Relaxed structures from a DFT study of an O vacancy holding one H in amorphous In-Ga-Zn oxide (In:Ga:Zn = 1:2:1)

They can include metastable forms and reference structures, such as a clean host or a free molecule. Learned potentials proposed many of the starting structures, and made any amorphous part.

A periodic cell (Ga36HIn18O98Zn18, charge -1), relaxed in r2SCAN:
171
Lattice="12.8322 0 0 0 12.8322 0 0 0 12.8322" pbc="T T T"
Ga 0.133 4.006 0.088
Ga 2.184 12.182 0.066
O 6.542 7.952 0.24
Zn 7.76 1.489 0.32
Zn 2.57 2.3 0.369
O 9.395 7.108 0.397
O 11.825 8.975 0.385
O 8.709 10.125 0.449
O 1.883 4.166 0.521
O 10.521 12.571 0.621
O 12.186 5.621 0.658
O 4.469 0.111 0.771
O 11.956 2.549 0.792
O 3.995 8.077 0.848
O 5.772 10.294 0.77
O 7.665 12.474 0.887
O 6.304 2.681 0.959
O 4.437 5.287 0.997
O 1.393 7.596 1.126
In 12.374 0.453 1.242
O 2.851 10.741 1.216
O 1.6 0.746 1.422
Ga 10.431 3.6 1.447
Ga 7.31 9.371 1.409
O 7.274 5.487 1.518
Ga 4.546 11.332 1.655
Ga 9.234 11.679 1.669
Ga 2.379 9.066 1.93
Zn 5.085 1.549 1.983
In 5.533 6.835 1.956
O 8.735 2.605 2.116
Ga 7.247 3.764 2.134
Zn 3.201 4.388 2.229
Zn 8.808 6.553 2.213
Ga 11.941 9.366 2.161
O 3.461 2.516 2.334
In 0.229 6.329 2.486
O 10.672 10.652 2.642
O 7.316 7.981 2.719
O 0.793 9.621 2.912
O 11.549 7.766 3.013
O 7.668 10.508 2.968
O 8.821 0.026 3.164
Zn 1.955 1.524 3.177
O 2.072 5.481 3.323
O 12.283 0.106 3.385
O 3.396 8.677 3.451
O 4.926 11.163 3.46
O 5.925 0.846 3.688
Zn 10.642 4.448 3.666
Ga 7.179 12.169 3.734
Ga 9.099 1.727 3.789
O 6.512 3.715 3.813
O 4.854 6.095 3.797
H 0.905 2.707 3.87
O 9.422 5.994 3.913
O 12.315 5.243 4.054
Ga 7.687 9.068 4.215
Ga 11.341 11.435 4.178
Zn 3.071 6.875 4.325
O 10.659 2.536 4.372
Ga 10.51 7.358 4.491
O 2.379 0.471 4.727
Ga 4.469 9.55 4.671
Ga 11.785 1.182 4.838
Ga 5.912 5.136 4.927
Zn 0.75 9.201 4.87
In 4.307 12.65 4.881
In 1.164 4.321 4.969
O 9.28 8.727 4.955
Ga 6.282 2.197 5.125
O 10.462 12.704 5.207
O 6.217 9.14 5.304
O 8.088 1.876 5.355
O 1.293 7.386 5.438
O 11.98 10.251 5.388
O 7.382 11.809 5.51
O 3.959 8.086 5.949
O 4.154 10.859 5.964
O 5.742 3.724 6.145
O 6.643 6.407 6.069
O 11.223 7.4 6.165
O 5.136 1.105 6.262
O 2.172 2.829 6.34
O 2.881 5.412 6.279
Ga 1.73 1.052 6.404
O 12.703 1.09 6.399
O 0.118 4.84 6.693
Ga 12.817 6.691 6.707
O 1.426 9.86 6.671
In 9.103 12.269 6.659
O 9.454 4.395 6.765
Ga 5.558 7.698 6.851
Zn 9.802 8.776 6.862
Zn 6.734 10.539 6.858
Ga 2.716 7.157 7.021
Zn 8.904 2.647 7.058
Zn 8.199 5.776 7.1
Ga 2.841 10.797 7.239
Ga 2.777 4.07 7.515
Zn 11.206 4.45 7.487
O 8.701 10.383 7.523
O 2.44 12.577 7.491
In 12.514 10.439 7.562
O 9.304 1.03 7.993
Ga 5.914 3.641 7.979
O 8.734 7.424 8.037
O 11.015 11.827 7.978
Ga 5.328 0.625 8.058
O 1.23 7.244 8.109
O 6.261 8.944 8.095
O 4.306 6.939 8.183
O 6.115 11.821 8.235
In 11.678 0.887 8.432
O 6.594 1.971 8.449
O 7.017 4.958 8.548
O 11.132 9.11 8.456
O 4.206 3.652 8.569
O 11.687 6.017 8.631
O 11.59 2.999 8.763
O 3.4 10.105 8.853
O 0.923 1.428 8.975
O 1.781 4.317 9.19
Ga 7.548 8.243 9.265
Zn 5.269 10.464 9.29
In 9.815 10.601 9.347
O 4.123 0.689 9.443
Ga 0.452 3.06 9.533
In 10.367 7.35 9.475
O 0.605 11.31 9.47
O 8.946 3.133 9.661
In 0.58 6.071 9.73
In 2.171 12.769 9.704
In 8.034 1.209 9.859
Ga 4.708 6.979 9.956
Ga 7.999 4.612 10.057
Zn 3.529 3.926 10.349
O 6.496 7.221 10.36
O 8.954 8.878 10.365
Ga 2.618 9.702 10.507
O 8.735 12.04 10.502
O 11.363 0.87 10.569
O 9.168 5.97 10.644
In 10.598 2.857 10.949
O 4.067 5.65 11.02
O 3.875 8.385 10.992
O 6.025 10.091 11.004
O 12.61 3.839 11.094
O 0.949 9.258 11.212
O 10.93 10.802 11.185
Ga 12.767 10.851 11.159
O 6.549 0.622 11.311
O 11.575 7.168 11.256
O 2.974 11.327 11.291
In 4.539 0.881 11.489
O 1.337 6.577 11.513
O 6.97 4.59 11.577
Ga 10.217 12.694 11.618
O 2.391 0.893 11.74
O 9.134 1.498 11.806
O 4.088 2.898 11.86
In 7.187 11.498 11.958
In 7.638 6.476 12.136
Ga 0.237 7.878 12.324
Ga 5.123 8.987 12.314
Zn 10.08 9.146 12.294
Ga 10.626 5.987 12.37
O 10.068 4.216 12.514
Zn 5.425 4.082 12.565
In 2.989 6.375 12.711
O 0.372 11.822 12.654

A periodic cell (Ga36HIn18O98Zn18, charge -1), relaxed in HSE06:
171
Lattice="12.8322 0 0 0 12.8322 0 0 0 12.8322" pbc="T T T"
Ga 0.106 3.987 0.102
Ga 2.18 12.185 0.056
O 6.517 7.942 0.247
Zn 7.796 1.47 0.358
Zn 2.572 2.298 0.355
O 11.879 9.054 0.432
O 1.861 4.153 0.499
O 9.34 7.062 0.459
O 8.735 10.082 0.461
O 10.537 12.55 0.614
O 12.178 5.613 0.668
O 4.487 0.103 0.77
O 3.968 8.072 0.814
O 5.771 10.279 0.783
O 11.95 2.543 0.853
O 7.696 12.438 0.86
O 6.314 2.66 0.973
O 4.391 5.313 0.959
O 1.384 7.589 1.115
In 12.371 0.452 1.244
O 2.858 10.736 1.185
O 1.588 0.733 1.418
Ga 7.311 9.367 1.405
Ga 10.426 3.61 1.464
O 7.216 5.465 1.556
Ga 4.544 11.325 1.65
Ga 9.253 11.648 1.654
In 5.499 6.831 1.941
Ga 2.396 9.059 1.907
Zn 5.083 1.534 1.992
O 8.726 2.597 2.125
Ga 7.236 3.743 2.158
Zn 3.168 4.386 2.188
Ga 11.975 9.388 2.201
O 3.458 2.514 2.309
Zn 8.742 6.525 2.255
In 0.224 6.326 2.486
O 7.28 7.99 2.723
O 10.682 10.654 2.664
O 0.837 9.645 2.912
O 11.59 7.785 3.045
O 7.665 10.509 2.974
O 8.84 0.024 3.139
Zn 1.972 1.505 3.163
O 2.053 5.457 3.317
O 12.278 0.112 3.389
O 3.443 8.658 3.406
O 4.892 11.157 3.456
O 5.94 0.82 3.695
Zn 10.641 4.466 3.693
Ga 7.221 12.173 3.748
Ga 9.118 1.717 3.784
O 6.49 3.689 3.825
O 4.853 6.068 3.78
H 0.885 2.698 3.895
O 9.429 6.017 3.941
O 12.325 5.259 4.068
Ga 7.686 9.069 4.21
Ga 11.331 11.455 4.189
Zn 3.076 6.868 4.286
O 10.666 2.533 4.375
Ga 10.513 7.382 4.493
Ga 4.473 9.551 4.648
O 2.412 0.487 4.726
Ga 11.794 1.187 4.841
Ga 5.898 5.118 4.927
Zn 0.782 9.275 4.861
In 4.321 12.634 4.887
In 1.151 4.299 4.966
O 9.271 8.727 4.965
Ga 6.29 2.181 5.131
O 10.454 12.723 5.211
O 8.098 1.884 5.337
O 6.221 9.149 5.303
O 1.335 7.431 5.355
O 11.98 10.275 5.391
O 7.423 11.814 5.517
O 3.98 8.074 5.918
O 4.12 10.846 5.941
O 6.636 6.388 6.062
O 5.755 3.709 6.153
O 11.246 7.4 6.164
O 5.151 1.087 6.262
O 2.145 2.832 6.343
O 2.868 5.407 6.279
Ga 1.735 1.046 6.392
O 12.713 1.071 6.395
Ga 0.053 6.725 6.549
O 0.12 4.894 6.691
O 1.41 9.898 6.673
In 9.129 12.267 6.678
O 9.486 4.399 6.791
Ga 5.579 7.712 6.82
Zn 9.8 8.761 6.879
Zn 6.759 10.545 6.86
Zn 8.948 2.642 7.018
Ga 2.764 7.151 6.999
Zn 8.196 5.755 7.104
Ga 2.837 10.811 7.241
Ga 2.775 4.061 7.508
Zn 11.228 4.509 7.548
O 8.719 10.392 7.526
O 2.461 12.594 7.489
In 12.502 10.436 7.571
O 9.297 1.035 7.991
Ga 5.922 3.622 7.984
O 1.233 7.265 8.018
O 8.758 7.397 8.043
O 11.021 11.83 7.99
Ga 5.325 0.613 8.066
O 6.283 8.931 8.08
O 4.316 6.964 8.166
O 6.08 11.799 8.217
In 11.69 0.882 8.442
O 6.58 1.955 8.474
O 11.132 9.104 8.462
O 4.208 3.662 8.553
O 7.027 4.931 8.556
O 11.597 2.981 8.749
O 11.678 5.946 8.839
O 3.394 10.098 8.841
O 0.917 1.419 8.997
O 1.772 4.296 9.177
Ga 7.556 8.216 9.247
Zn 5.268 10.44 9.288
In 9.815 10.592 9.352
O 4.123 0.686 9.451
Ga 0.437 3.049 9.55
In 10.369 7.353 9.512
O 0.617 11.31 9.459
In 0.692 6.096 9.635
O 8.936 3.133 9.71
In 2.176 12.779 9.705
In 8.043 1.213 9.867
Ga 4.694 7.01 9.942
Ga 7.99 4.615 10.081
Zn 3.564 3.929 10.341
O 8.931 8.886 10.33
O 6.477 7.233 10.351
Ga 2.605 9.72 10.492
O 8.741 12.038 10.496
O 11.343 0.864 10.558
O 9.132 5.987 10.667
In 10.595 2.843 10.958
O 3.959 5.699 10.959
O 3.87 8.414 10.976
O 6.005 10.111 11.022
O 12.6 3.73 11.133
Ga 12.771 10.866 11.146
O 0.94 9.264 11.195
O 10.937 10.8 11.171
O 6.549 0.601 11.291
O 2.947 11.339 11.27
O 11.409 7.342 11.395
In 4.554 0.886 11.487
O 1.245 6.58 11.493
O 6.931 4.632 11.581
Ga 10.22 12.682 11.615
O 2.424 0.896 11.748
O 9.139 1.482 11.814
O 4.116 2.9 11.846
In 7.198 11.497 11.937
In 7.62 6.498 12.134
Ga 0.204 7.914 12.324
Ga 5.113 8.993 12.316
Zn 10.141 9.113 12.304
Ga 10.596 5.997 12.422
O 10.09 4.211 12.517
Zn 5.434 4.066 12.611
O 0.371 11.859 12.622
In 2.938 6.393 12.674

A periodic cell (Ga36HIn18O98Zn18, charge +1), relaxed in r2SCAN:
171
Lattice="12.8322 0 0 0 12.8322 0 0 0 12.8322" pbc="T T T"
Zn 7.577 1.401 0.102
Ga 2.227 12.156 0.05
Ga 0.093 4.001 0.227
O 6.552 7.906 0.271
Zn 2.6 2.287 0.385
O 11.891 9.083 0.408
O 8.759 10.061 0.448
O 1.879 4.133 0.537
O 9.377 7.062 0.54
O 5.819 10.274 0.75
O 10.625 12.488 0.662
O 4.602 0.113 0.761
O 12.235 5.628 0.841
O 7.757 12.434 0.755
Ga 10.119 2.815 0.883
O 3.995 8.055 0.867
O 11.959 2.551 1.092
O 6.447 2.656 1.06
O 4.402 5.267 1.054
O 1.404 7.587 1.155
O 2.915 10.725 1.165
In 12.465 0.382 1.283
O 1.663 0.712 1.444
Ga 7.344 9.335 1.401
O 7.261 5.479 1.599
Ga 4.601 11.324 1.636
Ga 9.248 11.65 1.657
Ga 2.422 9.062 1.926
Zn 5.114 1.559 2.013
In 5.496 6.831 2.001
Ga 7.363 3.762 2.233
Ga 11.944 9.451 2.176
Zn 3.169 4.357 2.282
Zn 8.742 6.56 2.34
O 3.474 2.482 2.364
O 9.067 2.969 2.406
In 0.296 6.479 2.721
O 10.654 10.699 2.704
H 11.82 4.228 2.772
O 7.3 8.025 2.781
O 0.815 9.73 2.845
O 7.688 10.579 2.928
O 8.772 0.176 3.018
O 11.497 7.833 3.006
Zn 1.949 1.506 3.224
O 12.335 0.147 3.4
O 1.946 5.274 3.429
O 4.892 11.1 3.446
O 12.026 4.799 3.525
O 3.36 8.597 3.478
O 5.928 0.81 3.703
Ga 7.241 12.233 3.74
O 6.521 3.698 3.848
O 4.78 6.059 3.825
Ga 9.293 1.644 3.969
O 9.44 6.073 4.029
Ga 7.661 9.194 4.231
Ga 11.339 11.563 4.194
Zn 2.974 6.73 4.431
Ga 10.44 7.565 4.487
O 10.715 2.624 4.619
In 0.939 3.745 4.698
Ga 4.424 9.505 4.662
O 2.366 0.43 4.764
Ga 12.056 1.357 4.819
Zn 10.428 4.573 4.771
O 0.992 7.371 4.805
Zn 0.746 9.36 4.777
In 4.287 12.589 4.841
Ga 5.86 5.11 4.937
O 9.235 8.862 5.032
O 10.419 0.088 5.091
Ga 6.259 2.175 5.125
O 6.188 9.132 5.324
O 8.076 1.896 5.363
O 11.948 10.356 5.396
O 7.521 11.732 5.474
O 3.941 8.051 6.006
O 4.14 10.816 5.959
O 5.636 3.688 6.129
O 6.655 6.367 6.061
O 11.23 7.404 6.134
O 5.114 1.041 6.226
O 12.665 4.876 6.168
O 2.869 5.481 6.337
Ga 0.099 6.704 6.309
O 2.116 2.772 6.436
O 12.742 0.898 6.466
Ga 1.772 0.975 6.471
O 9.584 4.438 6.641
O 1.408 9.798 6.608
In 9.249 12.218 6.632
Ga 5.648 7.75 6.785
Zn 9.004 2.649 6.935
Zn 9.804 8.758 6.945
Zn 6.789 10.585 6.893
Zn 8.221 5.779 7.099
Ga 2.942 7.091 7.243
Ga 2.83 10.716 7.229
Ga 2.784 4.062 7.48
O 2.514 12.509 7.546
Zn 11.338 4.504 7.564
O 8.723 10.408 7.588
In 12.515 10.405 7.559
O 1.207 7.202 7.834
O 9.352 1.056 7.92
Ga 5.895 3.613 7.945
Ga 5.249 0.586 8.02
O 11.019 11.814 7.977
O 8.767 7.39 8.065
O 6.323 8.946 8.086
O 4.463 6.922 8.27
O 6.13 11.83 8.284
In 11.737 0.865 8.447
O 6.537 1.926 8.359
O 7.117 4.835 8.483
O 11.15 9.074 8.501
O 4.205 3.696 8.579
O 11.637 3.018 8.783
O 11.706 5.908 8.835
O 3.399 9.97 8.82
O 0.934 1.417 9.055
O 1.747 4.347 9.149
Ga 7.567 8.221 9.291
Zn 5.264 10.397 9.257
In 9.852 10.599 9.388
O 0.596 11.307 9.44
O 4.132 0.715 9.465
In 7.974 1.08 9.617
Ga 0.504 3.055 9.635
In 0.713 6.174 9.621
In 10.371 7.296 9.561
In 2.193 12.749 9.73
O 8.819 2.99 9.825
Ga 7.933 4.562 10.097
Ga 4.763 6.954 10.059
Zn 3.627 3.895 10.38
O 6.548 7.172 10.391
O 8.956 8.889 10.379
O 11.245 0.927 10.542
Ga 2.651 9.672 10.513
O 9.111 5.907 10.622
O 8.811 12.16 10.563
In 10.615 2.954 10.823
O 3.988 5.649 11.048
O 3.899 8.371 11.024
O 6.042 10.042 10.975
Ga 12.793 10.827 11.138
O 12.63 3.655 11.242
O 0.963 9.229 11.177
O 10.956 10.827 11.193
O 3.001 11.312 11.247
O 6.643 0.667 11.277
O 11.433 7.284 11.444
In 4.592 0.87 11.493
O 1.262 6.567 11.508
O 6.922 4.583 11.624
Ga 10.297 12.703 11.692
O 2.459 0.876 11.768
O 4.163 2.881 11.911
In 7.237 11.403 11.908
In 7.691 6.436 12.187
Ga 5.139 8.953 12.348
Zn 10.149 9.087 12.3
O 9.428 1.724 12.365
Ga 0.237 7.906 12.363
O 10.16 4.256 12.53
Ga 10.717 6.017 12.638
O 0.418 11.846 12.594
Zn 5.451 4.065 12.707
In 2.919 6.316 12.759

A periodic cell (Ga36HIn18O98Zn18, charge +1), relaxed in HSE06:
171
Lattice="12.8322 0 0 0 12.8322 0 0 0 12.8322" pbc="T T T"
Ga 2.207 12.15 0.026
Zn 7.6 1.379 0.125
Ga 0.069 3.991 0.21
Zn 2.595 2.284 0.349
O 6.543 7.911 0.269
O 1.851 4.103 0.53
O 11.911 9.103 0.45
O 8.779 10.037 0.482
O 9.344 7.011 0.557
O 10.626 12.477 0.639
O 7.776 12.399 0.734
O 4.606 0.114 0.766
O 3.987 8.051 0.849
O 5.808 10.268 0.772
Ga 10.118 2.85 0.875
O 12.228 5.616 0.861
O 4.358 5.283 1.018
O 11.957 2.543 1.074
O 6.471 2.645 1.078
O 2.907 10.725 1.149
O 1.401 7.585 1.162
In 12.44 0.394 1.274
O 1.641 0.68 1.417
Ga 7.336 9.342 1.406
O 7.194 5.462 1.616
Ga 4.586 11.326 1.637
Ga 9.265 11.646 1.66
Ga 2.413 9.069 1.926
Zn 5.131 1.558 2.021
In 5.475 6.815 1.983
Zn 3.121 4.352 2.224
Ga 11.949 9.48 2.215
O 3.469 2.477 2.339
Ga 7.398 3.748 2.254
Zn 8.674 6.543 2.341
O 9.114 3.074 2.381
In 0.284 6.488 2.723
O 10.701 10.765 2.73
H 11.878 4.248 2.842
O 7.27 8.03 2.774
O 0.831 9.74 2.857
O 7.687 10.574 2.947
O 8.723 0.217 2.967
O 11.514 7.853 3.034
Zn 2.07 1.374 3.166
O 12.275 0.251 3.399
O 1.94 5.264 3.434
O 3.379 8.592 3.453
O 4.851 11.103 3.45
O 12.029 4.836 3.59
O 5.917 0.797 3.721
Ga 7.245 12.229 3.745
O 4.785 6.038 3.808
O 6.531 3.677 3.859
O 9.425 6.07 4.012
Ga 9.391 1.439 4.139
Ga 7.654 9.175 4.227
Ga 11.364 11.65 4.242
Zn 2.996 6.751 4.403
Ga 10.436 7.54 4.489
O 10.736 2.58 4.611
Ga 4.422 9.505 4.647
Ga 12.35 1.642 4.668
Zn 10.3 4.485 4.667
O 2.405 0.425 4.769
In 1.007 3.877 4.808
O 1.012 7.376 4.809
Zn 0.748 9.373 4.789
Ga 5.855 5.087 4.927
In 4.321 12.569 4.891
O 9.219 8.825 5.031
Ga 6.282 2.161 5.13
O 10.263 12.827 5.112
O 6.176 9.117 5.312
O 8.087 1.88 5.402
O 11.987 10.414 5.4
O 7.457 11.747 5.49
O 3.935 8.019 5.982
O 4.116 10.788 5.96
O 5.655 3.671 6.133
O 6.643 6.346 6.053
O 11.248 7.415 6.125
O 5.132 1.035 6.25
O 12.768 4.922 6.287
O 2.873 5.439 6.339
Ga 0.118 6.749 6.325
O 12.722 0.923 6.369
O 2.153 2.757 6.425
Ga 1.746 0.965 6.465
O 9.593 4.43 6.621
O 1.392 9.788 6.636
In 9.175 12.2 6.688
Ga 5.641 7.733 6.767
Zn 9.801 8.746 6.944
Zn 6.759 10.56 6.888
Zn 9.003 2.652 6.963
Zn 8.215 5.764 7.095
Ga 2.95 7.057 7.223
Ga 2.814 10.707 7.239
Ga 2.792 4.037 7.502
O 2.496 12.502 7.533
Zn 11.332 4.551 7.561
O 8.708 10.39 7.603
In 12.503 10.418 7.559
O 9.331 1.048 7.944
Ga 5.902 3.593 7.945
O 1.237 7.201 7.853
Ga 5.264 0.573 8.04
O 11.012 11.819 7.982
O 8.782 7.37 8.06
O 6.319 8.922 8.071
O 4.464 6.921 8.253
O 6.112 11.806 8.278
In 11.709 0.886 8.375
O 6.534 1.914 8.403
O 7.133 4.802 8.482
O 11.146 9.079 8.495
O 4.218 3.687 8.588
O 11.63 3.019 8.755
O 3.395 9.972 8.824
O 11.706 5.914 8.896
O 0.91 1.395 9.013
O 1.739 4.321 9.139
Ga 7.577 8.204 9.261
Zn 5.262 10.381 9.264
In 9.854 10.595 9.386
O 0.615 11.285 9.431
O 4.13 0.684 9.473
Ga 0.492 3.033 9.606
In 0.74 6.149 9.61
In 10.372 7.311 9.581
In 7.987 1.103 9.655
In 2.183 12.753 9.715
O 8.823 3.001 9.853
Ga 4.753 6.985 10.04
Ga 7.934 4.571 10.108
O 8.944 8.898 10.349
Zn 3.675 3.909 10.395
O 6.532 7.2 10.376
O 11.223 0.919 10.495
Ga 2.634 9.681 10.506
O 9.081 5.94 10.614
O 8.81 12.158 10.561
In 10.634 2.934 10.81
O 3.924 5.694 10.997
O 3.898 8.394 11.019
O 6.02 10.072 11.001
Ga 12.794 10.835 11.122
O 12.65 3.607 11.226
O 0.957 9.237 11.19
O 10.958 10.821 11.179
O 2.969 11.319 11.234
O 6.643 0.662 11.287
In 4.596 0.868 11.493
O 1.223 6.573 11.509
O 11.383 7.339 11.494
O 6.898 4.627 11.615
Ga 10.303 12.706 11.674
O 2.472 0.876 11.756
O 4.197 2.877 11.912
In 7.245 11.408 11.893
In 7.677 6.47 12.165
Zn 10.185 9.11 12.316
O 9.442 1.731 12.367
Ga 0.224 7.926 12.373
Ga 5.135 8.964 12.355
O 10.227 4.255 12.478
O 0.4 11.876 12.563
Ga 10.712 6.024 12.66
In 2.914 6.361 12.724
Zn 5.482 4.049 12.753

A periodic cell (Ga36HIn18O98Zn18, charge +1), relaxed in r2SCAN:
171
Lattice="12.8322 0 0 0 12.8322 0 0 0 12.8322" pbc="T T T"
Zn 7.463 1.478 0.071
Zn 2.166 2.339 0.052
Ga 2.23 12.172 0.067
O 6.61 7.98 0.24
O 11.81 8.964 0.319
O 9.432 7.109 0.399
O 8.737 10.165 0.458
O 4.508 0.153 0.725
O 12.282 5.918 0.719
O 5.838 10.364 0.724
O 10.603 12.602 0.664
Ga 10.03 2.751 0.807
O 7.714 12.531 0.774
O 1.628 3.926 0.882
O 4.098 8.159 0.924
O 6.29 2.723 0.985
O 4.353 5.311 1.043
O 11.822 2.457 1.129
O 1.466 7.659 1.173
O 2.901 10.774 1.21
Ga 12.685 4.14 1.257
In 12.477 0.369 1.35
O 1.687 0.812 1.429
Ga 7.345 9.404 1.41
O 7.286 5.56 1.534
Ga 4.597 11.366 1.633
Ga 9.237 11.744 1.638
Zn 4.975 1.613 1.967
In 5.538 6.858 1.985
Ga 2.367 9.152 1.97
Ga 7.228 3.833 2.125
Ga 11.894 9.456 2.075
Zn 3.149 4.284 2.23
Zn 8.84 6.598 2.243
O 8.914 2.989 2.282
O 10.648 10.731 2.649
O 7.366 8.052 2.746
In 0.324 6.623 2.793
O 0.729 9.746 2.837
O 3.664 2.571 2.91
O 12.25 4.671 3.041
O 11.465 7.899 3.009
O 7.646 10.62 2.954
O 8.816 0.2 3.063
Zn 2.02 1.577 3.244
O 12.359 0.11 3.444
O 2.038 5.426 3.353
O 4.84 11.086 3.439
O 3.238 8.656 3.541
O 5.912 0.794 3.692
Ga 9.145 1.836 3.814
O 6.529 3.765 3.809
O 4.863 6.2 3.844
Ga 7.272 12.278 3.777
O 9.577 6.046 3.905
Ga 7.621 9.206 4.224
Ga 11.353 11.486 4.191
In 0.919 3.85 4.425
Zn 3 6.77 4.424
O 10.68 2.614 4.47
Zn 10.73 4.598 4.5
Ga 10.415 7.593 4.487
O 2.311 0.352 4.745
Ga 4.39 9.509 4.67
Ga 11.858 1.256 4.829
Zn 0.699 9.292 4.798
In 4.264 12.579 4.813
Ga 5.872 5.152 4.922
O 0.913 7.331 4.878
Ga 6.192 2.223 5.027
O 9.193 8.88 5.027
O 10.453 12.804 5.155
O 8.006 1.896 5.281
O 6.142 9.114 5.314
O 11.977 10.339 5.436
O 7.486 11.737 5.508
O 12.413 4.887 5.848
O 3.872 8.025 6.038
O 4.119 10.816 5.975
O 5.614 3.704 6.102
O 6.635 6.372 6.099
O 11.168 7.472 6.145
O 4.985 1.115 6.224
O 2.832 5.411 6.295
Ga 1.673 0.815 6.431
O 12.711 1.131 6.431
H 3.606 2.101 6.417
Ga 12.812 6.665 6.415
O 9.486 4.407 6.507
O 2.688 2.411 6.659
O 1.393 9.628 6.671
In 9.218 12.184 6.653
Ga 5.581 7.721 6.813
Zn 8.949 2.636 6.854
Zn 9.784 8.795 6.939
Zn 6.749 10.553 6.892
Zn 8.251 5.787 7.064
Ga 2.814 10.585 7.234
Ga 2.835 7.033 7.258
Zn 11.211 4.436 7.399
Ga 2.897 4.072 7.489
O 2.28 12.325 7.534
O 8.69 10.4 7.643
In 12.547 10.363 7.625
O 9.32 1.06 7.879
Ga 5.963 3.639 7.921
O 1.136 6.999 7.907
Ga 5.258 0.598 8.021
O 11.034 11.796 7.987
O 8.739 7.416 8.05
O 6.277 8.94 8.091
O 6.081 11.823 8.248
O 6.554 1.926 8.334
O 4.395 6.897 8.274
In 11.642 0.874 8.413
O 7.166 4.857 8.48
O 11.656 5.917 8.547
O 11.126 9.089 8.52
O 11.62 2.983 8.589
O 4.311 3.793 8.613
O 3.379 9.948 8.875
O 0.877 1.327 8.973
O 1.799 4.261 9.041
Ga 7.571 8.262 9.28
Zn 5.232 10.419 9.268
O 4.054 0.698 9.402
In 9.862 10.613 9.426
Ga 0.488 2.998 9.462
In 10.38 7.276 9.464
In 8.004 1.151 9.642
O 0.578 11.18 9.553
In 2.127 12.66 9.695
O 8.892 3.03 9.793
In 0.44 5.899 9.831
Ga 4.779 6.947 10.043
Ga 7.969 4.572 10.093
Zn 3.485 3.982 10.334
O 6.568 7.184 10.367
O 8.984 8.873 10.404
O 11.247 1.017 10.542
O 9.177 5.894 10.626
Ga 2.618 9.648 10.573
O 8.794 12.209 10.557
In 10.717 3.076 10.768
O 12.66 3.947 10.887
O 6.08 10.075 10.953
O 4.15 5.622 11.117
O 3.92 8.348 11.075
O 6.557 0.717 11.24
O 11.643 7.057 11.192
O 10.927 10.889 11.242
O 0.992 9.203 11.343
Ga 12.763 10.744 11.274
O 3.022 11.304 11.282
In 4.492 0.937 11.445
O 1.444 6.585 11.463
O 6.96 4.569 11.626
O 2.33 0.846 11.674
Ga 10.274 12.799 11.688
O 3.956 2.926 11.881
In 7.201 11.493 11.917
In 7.691 6.463 12.153
O 9.311 1.737 12.27
Ga 5.195 9.013 12.333
Zn 10.038 9.117 12.294
Ga 0.254 7.735 12.403
Zn 5.313 4.171 12.533
O 10.231 4.24 12.546
Ga 10.747 6.006 12.483
In 3.052 6.557 12.731
O 0.414 11.794 12.715
